Relaxed surfaces of Ca3Br2C16 (R-3m)

Miller indices refer to the conventional cell with roughly a = 5.0 Å, c = 39.8 Å. A slab's termination, or an adsorbate's site, needn't be the most stable one. Unless it was free, the lattice is the bulk crystal's, which may come from another functional.

A (0001) slab (2 Br, 16 C and 3 Ca atoms), relaxed in r2SCAN+rVV10 with the first 2 atoms held:
21
Lattice="4.9775 0 0 -2.4887 4.3106 0 0 0 25.7553" pbc="T T F"
Ca 0 0 11.913
Br 0 2.874 12.851
Ca 0 0 7.494
C 0 2.874 9.621
C 1.252 0.723 9.702
C 3.725 0.723 9.702
C 0 1.448 9.676
C 2.489 1.437 9.692
C 2.489 2.865 9.702
C -1.235 3.587 9.676
C 1.235 3.587 9.676
Br 0 0 15.026
Ca 0 2.874 15.943
C 0 0 18.242
C 2.489 0.003 18.209
C 0 1.431 18.228
C 2.489 1.437 18.18
C 1.247 2.154 18.209
C 3.731 2.154 18.209
C -1.249 3.595 18.228
C 1.249 3.595 18.228

A (0001) slab (2 Br, 16 C and 3 Ca atoms), relaxed in r2SCAN+rVV10:
21
Lattice="4.9775 0 0 -2.4887 4.3106 0 0 0 25.7015" pbc="T T F"
Br 0 0 7.367
Ca 0 2.874 8.457
C 0 0 10.728
C 2.489 0.009 10.653
C 0 1.426 10.677
C 2.489 1.437 10.661
C 1.252 2.151 10.653
C 3.725 2.151 10.653
C -1.254 3.598 10.677
C 1.254 3.598 10.677
Ca 0 2.874 12.851
C 0 0 15.041
C 2.489 0.011 15.024
C 0 1.428 15.048
C 2.489 1.437 14.973
C 1.254 2.15 15.024
C 3.724 2.15 15.024
C -1.252 3.597 15.048
C 1.252 3.597 15.048
Ca 0 2.874 17.244
Br 2.489 1.437 18.335

A (10-17) slab (8 Br, 64 C and 12 Ca atoms), relaxed in r2SCAN+rVV10 with the first 32 atoms held:
84
Lattice="4.9775 0 0 -2.4887 16.3186 0 0 0 28.1465" pbc="T T F"
C 1.235 2.532 11.609
C 3.743 2.532 11.609
Ca 2.489 10.572 11.695
C 0 2.928 12.204
C 2.489 2.998 12.161
Ca 2.489 0.377 12.376
C 2.489 14.145 12.548
C 0 14.075 12.591
Ca 0 6.501 13.057
C -1.254 14.542 13.143
C 1.254 14.542 13.143
C 0 3.85 13.293
C 2.489 3.875 13.288
Br 2.489 8.126 13.61
C 1.252 4.318 13.848
C 3.725 4.318 13.848
C -1.252 15.412 14.299
C 1.252 15.412 14.299
Br 2.489 11.605 14.536
C 0 15.88 14.853
C 2.489 15.855 14.859
C 1.254 5.189 15.004
C 3.724 5.189 15.004
Ca 0 13.229 15.09
C 2.489 5.585 15.598
C 0 5.655 15.556
Ca 0 3.034 15.77
C 2.489 0.483 15.943
C 0 0.414 15.985
C 1.254 0.88 16.537
C 3.724 0.88 16.537
Ca 2.489 9.158 16.451
Br 2.489 5.598 7.367
Ca 0 7.554 7.731
C -1.234 9.596 8.023
C 1.234 9.596 8.023
Ca 2.489 13.809 8.097
C 2.489 10.192 8.376
C 0 10.254 8.368
C -1.244 15.715 8.656
C 1.244 15.715 8.656
C 0 16.295 9.039
C 2.489 16.314 9.063
C 0 11.43 9.222
C 2.489 11.386 9.238
Ca 2.489 3.911 9.679
C -1.238 11.922 9.732
C 1.238 11.922 9.732
C 2.489 1.142 9.932
C 0 1.119 9.981
Br 0 5.559 10.227
C 1.237 1.63 10.468
C 3.74 1.63 10.468
C -1.24 12.858 10.833
C 1.24 12.858 10.833
C 0 13.258 11.417
C 2.489 13.299 11.399
Br 0 9.124 11.488
C 2.489 6.431 16.747
C 0 6.472 16.73
Br 0 10.606 16.658
C 1.24 6.872 17.314
C 3.737 6.872 17.314
C 1.251 1.782 17.678
C 3.726 1.782 17.678
Br 0 14.171 17.919
C 0 2.27 18.215
C 2.489 2.293 18.165
C 1.238 7.808 18.414
C 3.74 7.808 18.414
Ca 2.489 15.819 18.467
C 0 8.3 18.924
C 2.489 8.344 18.909
C 0 3.435 19.108
C 2.489 3.416 19.084
C 1.244 4.015 19.49
C 3.733 4.015 19.49
C 0 9.477 19.779
C 2.489 9.538 19.77
Ca 2.489 5.922 20.049
C -1.234 10.134 20.123
C 1.234 10.134 20.123
Ca 0 12.176 20.415
Br 2.489 14.132 20.78

A (11-23) slab (10 Br, 80 C and 15 Ca atoms), relaxed in r2SCAN+rVV10 with the first 37 atoms held:
105
Lattice="8.6212 0 0 -1.4369 13.0891 0 0 0 27.2322" pbc="T T F"
C 0.009 9.987 11.562
C 1.437 9.99 11.563
C 5.736 10.013 11.567
C 4.311 10.066 11.578
Ca 7.184 12.143 11.98
C 2.874 1.13 12.382
C 1.448 1.183 12.392
C 5.747 1.206 12.397
C 7.175 1.21 12.397
Ca 0 3.376 12.817
C 6.461 9.749 12.792
C -0.713 9.775 12.798
C 2.151 9.752 12.776
C 3.598 9.778 12.78
Br 2.874 4.297 12.995
Br 0 6.426 13.408
C 3.587 0.948 13.605
C 7.897 0.945 13.623
C 0.723 0.971 13.627
C 5.034 0.974 13.611
Ca 2.874 7.347 13.586
C 1.426 9.54 14.011
C 4.32 9.514 14.006
C 5.747 9.517 14.006
C 0 9.593 14.021
Ca 2.874 11.67 14.423
C 1.437 0.733 14.84
C 2.865 0.736 14.841
C 5.758 0.71 14.836
C 7.184 0.657 14.825
C -0.713 9.305 15.223
C 2.151 9.275 15.235
C 3.598 9.301 15.242
C 6.461 9.278 15.219
Ca 4.311 2.903 15.26
Br 7.184 3.824 15.439
Br 4.311 5.953 15.851
Br 2.911 6.145 6.804
Ca 2.277 0.323 7.725
Ca 0.676 4.074 7.659
C 7.194 2.869 7.833
C 5.834 2.971 7.9
C 3.543 11.144 8.056
C 6.539 11.205 8.149
C 2.212 11.288 8.082
C -0.793 11.357 8.139
Ca 2.621 8.649 8.359
Ca 4.433 4.634 8.737
C 0.714 1.993 8.764
C 7.905 2.098 8.82
C 3.61 2.264 8.844
C 5.049 2.199 8.851
Br 0.219 7 9.044
C 4.309 10.711 9.186
C 5.723 10.699 9.181
C 0.005 10.816 9.21
C 1.432 10.829 9.217
C 1.426 1.725 9.947
C 5.754 1.695 9.991
C 7.178 1.696 9.984
C 2.913 1.768 9.969
C -0.718 10.31 10.344
C 6.465 10.286 10.343
C 2.159 10.38 10.385
C 3.584 10.393 10.388
Br 4.019 7.089 10.485
Br 6.577 4.753 11.144
C 0.729 1.44 11.171
C 3.598 1.382 11.174
C 5.027 1.396 11.183
C 7.9 1.419 11.174
Ca 7.043 7.632 11.17
C 0.723 0.365 16.033
C 5.024 0.422 16.044
C 7.909 0.376 16.02
C 3.584 0.38 16.055
Ca 7.2 6.743 16.231
C 1.429 9.033 16.437
C 0.004 9.059 16.444
C 4.319 9.106 16.456
C 5.737 9.094 16.453
C 5.75 0.042 17.206
C 7.175 0.078 17.209
C 1.464 12.908 17.197
C -0.018 12.992 17.225
C 2.148 8.77 17.638
C 3.603 8.806 17.653
C -0.713 8.896 17.682
C 6.453 8.904 17.689
Ca 0.348 2.252 17.836
Br 3.054 3.293 17.921
C 2.182 12.334 18.257
C 3.585 12.57 18.304
Br 0.019 5.243 18.374
C -0.722 12.686 18.405
C 6.474 12.826 18.4
Ca 2.795 6.579 18.72
C 4.344 8.54 18.867
C 1.394 8.579 18.866
C 5.704 8.716 18.902
C 0.048 8.765 18.894
C 4.382 12.172 19.446
C 5.693 12.401 19.546
Ca 2.746 10.442 19.712
Ca 7.264 10.602 19.742

A (0 1 -1 11) slab (8 Br, 64 C and 12 Ca atoms), relaxed in r2SCAN+rVV10 with the first 38 atoms held:
84
Lattice="4.9775 0 0 2.4887 20.3702 0 0 0 27.8401" pbc="T T F"
C 2.489 4.5 11.791
C 4.977 4.494 11.766
Ca 4.977 0.869 11.863
C 3.724 11.143 11.981
C 6.231 11.143 11.981
Br 4.977 15.935 12.172
C 2.489 10.556 12.389
C 4.977 10.6 12.457
Ca 2.489 6.992 12.56
C 2.489 3.428 12.732
C 4.977 3.384 12.664
Br 2.489 18.418 12.949
C 1.254 2.84 13.14
C 3.724 2.84 13.14
C 2.489 9.483 13.33
Ca 4.977 13.114 13.257
C 4.977 9.49 13.355
C 1.236 8.938 13.808
C 3.741 8.938 13.808
C 1.252 1.701 14.032
C 3.725 1.701 14.032
C 2.489 1.149 14.485
C 4.977 1.155 14.51
Ca 4.977 17.895 14.583
C 1.235 7.798 14.7
C 3.743 7.798 14.7
Br 2.489 12.591 14.891
C 4.977 7.211 15.108
C 2.489 7.255 15.177
Ca 4.977 3.647 15.28
C 2.489 0.039 15.383
C 4.977 0.083 15.451
Br 4.977 15.074 15.668
C 3.724 19.866 15.859
C 6.231 19.866 15.859
C 4.977 6.139 16.049
Ca 2.489 9.769 15.977
C 2.489 6.145 16.074
Br 4.977 3.298 8.116
Ca 4.977 10.767 8.908
Ca 2.489 3.954 9.249
C 1.243 8.779 9.161
C 3.734 8.779 9.161
C 2.489 8.128 9.409
C 4.977 8.105 9.434
C 3.727 14.6 9.422
C 6.228 14.6 9.422
C 2.489 13.94 9.743
C 4.977 13.977 9.721
C 2.489 6.791 10.017
C 4.977 6.805 10.077
Ca 2.489 16.433 10.182
Br 2.489 0.921 10.322
C 1.239 6.191 10.422
C 3.739 6.191 10.422
C 2.489 12.757 10.581
C 4.977 12.785 10.577
C 3.728 12.227 11.041
C 6.227 12.227 11.041
C 1.237 5.035 11.307
C 3.74 5.035 11.307
C 1.252 5.604 16.534
C 3.726 5.604 16.534
C 3.728 18.782 16.799
C 6.227 18.782 16.799
C 4.977 18.224 17.263
C 2.489 18.252 17.259
C 1.25 4.447 17.418
C 3.727 4.447 17.418
Br 4.977 9.717 17.518
Ca 2.489 14.576 17.658
C 2.489 3.834 17.763
C 4.977 3.847 17.824
C 4.977 17.032 18.119
C 2.489 17.069 18.097
C 2.489 2.533 18.407
C 4.977 2.511 18.431
C 3.727 16.409 18.418
C 6.228 16.409 18.418
Ca 4.977 6.685 18.591
C 1.245 1.859 18.679
C 3.732 1.859 18.679
Ca 4.977 20.242 18.932
Br 2.489 7.341 19.724

A (1 0 -1 10) slab (8 Br, 64 C and 12 Ca atoms), relaxed in r2SCAN+rVV10 with the first 38 atoms held:
84
Lattice="4.9775 0 0 0 19.2767 0 0 0 25.9093" pbc="T T F"
C 0 2.542 10.845
C 1.236 15.138 10.763
C 3.741 15.138 10.763
C 2.489 2.481 10.899
Ca 2.489 6.148 11.11
C 0 15.673 11.236
C 2.489 15.697 11.226
Br 0 7.844 11.368
Ca 0 0 11.518
Br 0 11.432 11.667
C 0 3.603 11.799
C 2.489 3.58 11.809
Ca 2.489 13.128 11.926
C 2.489 16.796 12.137
C 0 16.735 12.191
C 1.236 4.138 12.273
C 3.741 4.138 12.273
C 1.254 17.291 12.652
C 3.724 17.291 12.652
C 1.235 5.199 13.257
C 3.743 5.199 13.257
C 1.252 18.352 13.637
C 3.725 18.352 13.637
C 2.489 5.755 13.719
C 0 5.694 13.773
Ca 0 9.361 13.983
C 0 18.91 14.1
C 2.489 18.886 14.11
Br 2.489 11.057 14.242
Ca 2.489 3.213 14.391
Br 2.489 14.645 14.541
C 0 6.793 14.683
C 2.489 6.817 14.673
Ca 0 16.341 14.8
C 0 0.732 15.01
C 2.489 0.671 15.064
C 1.252 7.351 15.146
C 3.725 7.351 15.146
Br 2.489 4.008 7.637
Ca 2.489 15.638 7.784
C 1.245 17.612 8.064
C 3.732 17.612 8.064
Ca 0 2.777 8.218
C 1.233 11.614 8.301
C 3.744 11.614 8.301
C 0 18.244 8.346
C 2.489 18.269 8.371
Br 2.489 7.702 8.633
Ca 0 9.566 8.623
C 2.489 12.245 8.584
C 0 12.312 8.558
C 0 0.273 9.022
C 2.489 0.255 9.088
C 2.489 13.505 9.342
C 0 13.556 9.306
C 1.253 0.849 9.468
C 3.724 0.849 9.468
C 1.237 14.086 9.779
C 3.741 14.086 9.779
C 1.253 1.974 10.398
C 3.724 1.974 10.398
C 1.235 1.238 15.511
C 3.742 1.238 15.511
C 1.252 8.404 16.13
C 3.725 8.404 16.13
C 1.236 2.363 16.441
C 3.742 2.363 16.441
C 2.489 8.933 16.603
C 0 8.984 16.567
C 0 2.958 16.821
C 2.489 2.94 16.887
C 0 10.244 17.325
Ca 2.489 12.923 17.287
Br 0 14.787 17.276
C 2.489 10.177 17.351
C 0 4.221 17.538
C 2.489 4.245 17.564
C 1.255 10.876 17.609
C 3.722 10.876 17.609
Ca 2.489 0.436 17.691
C 1.244 4.878 17.846
C 3.734 4.878 17.846
Ca 0 6.851 18.125
Br 0 18.481 18.272

A (01-15) slab (6 Br, 48 C and 9 Ca atoms), relaxed in r2SCAN+rVV10 with the first 27 atoms held:
63
Lattice="4.9775 0 0 2.4887 14.7223 0 0 0 26.6891" pbc="T T F"
Ca 4.977 8.776 11.196
C 1.254 1.54 11.273
C 3.724 1.54 11.273
Ca 4.977 3.843 11.731
C 3.724 11.079 11.654
C 6.231 11.079 11.654
C 2.489 1.145 11.868
C 4.977 1.211 11.916
C 3.725 10.349 12.904
C 6.23 10.349 12.904
C 2.489 0.496 13.139
C 4.977 0.511 13.16
Br 4.977 6.555 13.247
Ca 4.977 12.619 13.345
Br 2.489 3.96 13.442
C 2.489 10.004 13.529
C 4.977 10.019 13.55
C 1.236 0.166 13.785
C 3.741 0.166 13.785
C 2.489 9.304 14.773
C 4.977 9.37 14.821
Ca 2.489 6.672 14.958
C 3.724 14.159 15.035
C 6.231 14.159 15.035
C 3.743 8.975 15.417
C 6.212 8.975 15.417
Ca 2.489 1.74 15.493
C 1.251 3.979 7.731
C 3.726 3.979 7.731
Ca 2.489 5.988 7.903
C 2.489 3.445 8.236
C 4.977 3.468 8.2
Ca 4.977 0.085 8.626
C 2.489 2.583 9.404
C 4.977 2.601 9.384
Br 2.489 8.646 9.517
C 3.733 13.038 9.55
C 6.222 13.038 9.55
Br 4.977 6.109 9.89
C 1.25 2.232 10.011
C 3.727 2.232 10.011
C 2.489 12.511 10.048
C 4.977 12.52 10.015
C 2.489 11.539 11.121
C 4.977 11.495 11.065
C 2.489 13.699 15.568
C 4.977 13.742 15.624
C 2.489 12.726 16.642
C 3.739 8.284 16.678
C 6.216 8.284 16.678
C 4.977 12.718 16.675
Br 2.489 4.406 16.799
C 3.733 12.2 17.139
C 6.222 12.2 17.139
Br 4.977 1.869 17.172
C 2.489 7.914 17.305
C 4.977 7.933 17.285
Ca 2.489 10.43 18.063
C 2.489 7.047 18.49
C 4.977 7.07 18.453
Ca 4.977 4.527 18.787
C 1.238 6.536 18.958
C 3.74 6.536 18.958

A (11-23) slab (10 Br, 80 C and 15 Ca atoms), relaxed in r2SCAN+rVV10:
105
Lattice="8.6212 0 0 -1.4369 13.0891 0 0 0 28.0561" pbc="T T F"
C 2.226 10.581 7.722
C 3.456 10.641 7.745
Ca 7.011 8.631 8.113
C 3.722 1.353 8.545
C 4.953 1.403 8.547
Ca 7.198 12.48 8.484
Br 4.818 6.808 8.593
C 1.317 10.313 8.77
C -0.069 10.393 8.769
C 4.361 10.411 8.803
C 5.742 10.52 8.811
C 1.43 1.105 9.572
C 2.816 1.117 9.598
C 5.859 1.188 9.609
C 7.246 1.169 9.583
Ca 0.069 3.096 9.659
Br -0.159 6.619 10.033
C 2.122 9.959 9.95
C 3.563 9.991 9.959
C -0.737 10.151 10.01
C 6.424 10.182 10.024
Br 2.545 4.345 10.603
Ca 2.836 7.299 10.555
C 0.753 0.855 10.807
C 3.615 0.936 10.814
C 7.918 0.855 10.806
C 5.058 0.952 10.818
C 1.392 9.629 11.156
C 4.297 9.638 11.162
C 5.719 9.743 11.192
C -0.026 9.751 11.19
Ca 2.861 11.669 11.872
C 7.209 0.647 12.035
C 1.46 0.686 12.044
C 5.788 0.736 12.051
C 2.885 0.752 12.057
C 2.127 9.221 12.337
C 3.57 9.259 12.347
Ca 4.362 3.047 12.404
C 6.437 9.347 12.36
C -0.742 9.353 12.358
Br 7.339 3.843 12.485
Ca 7.23 6.809 12.996
Br 4.416 5.97 13.084
C 0.744 0.512 13.265
C 7.925 0.497 13.26
C 3.613 0.565 13.287
C 5.056 0.601 13.293
C -0.017 9.004 13.56
C 1.412 8.995 13.558
C 4.285 9.096 13.581
C 5.714 9.053 13.571
Ca 7.184 11.196 14.028
C 2.9 0.208 14.475
C 1.47 0.251 14.485
C 5.773 0.309 14.498
C 7.201 0.3 14.496
C 2.128 8.702 14.763
C 3.571 8.738 14.769
C -0.741 8.806 14.797
C 6.44 8.791 14.791
Br 2.768 3.333 14.972
Ca -0.046 2.494 15.06
Br -0.154 5.461 15.571
C 3.614 0.045 15.709
C 5.058 0.082 15.719
Ca 2.823 6.257 15.652
C -0.69 13.046 15.696
C 6.489 13.039 15.698
C 1.396 8.567 16.005
C 4.3 8.551 15.999
C 5.724 8.617 16.012
C -0.025 8.657 16.021
Ca 2.886 10.724 16.185
C 0.029 12.649 16.865
C 5.773 12.642 16.866
C 1.451 12.754 16.894
C 4.356 12.763 16.9
C 2.127 8.352 17.238
C 3.569 8.368 17.242
C 6.431 8.449 17.249
C -0.734 8.449 17.25
Ca 4.349 2.004 17.502
Br 4.64 4.959 17.453
Br 7.343 2.685 18.023
C -0.677 12.21 18.032
C 6.485 12.241 18.046
C 2.184 12.402 18.097
C 3.626 12.433 18.106
Ca 7.115 6.208 18.397
C 1.326 8.115 18.447
C -0.062 8.134 18.473
C 4.369 8.187 18.458
C 5.754 8.199 18.485
C 0.005 11.872 19.245
C 1.387 11.982 19.253
C 5.817 12 19.287
C 4.43 12.08 19.286
Br 2.367 2.495 19.463
C 2.232 7.901 19.509
C 3.462 7.951 19.511
Ca 7.17 9.912 19.572
Ca 0.174 0.673 19.944
C 2.291 11.752 20.311
C 3.522 11.811 20.334
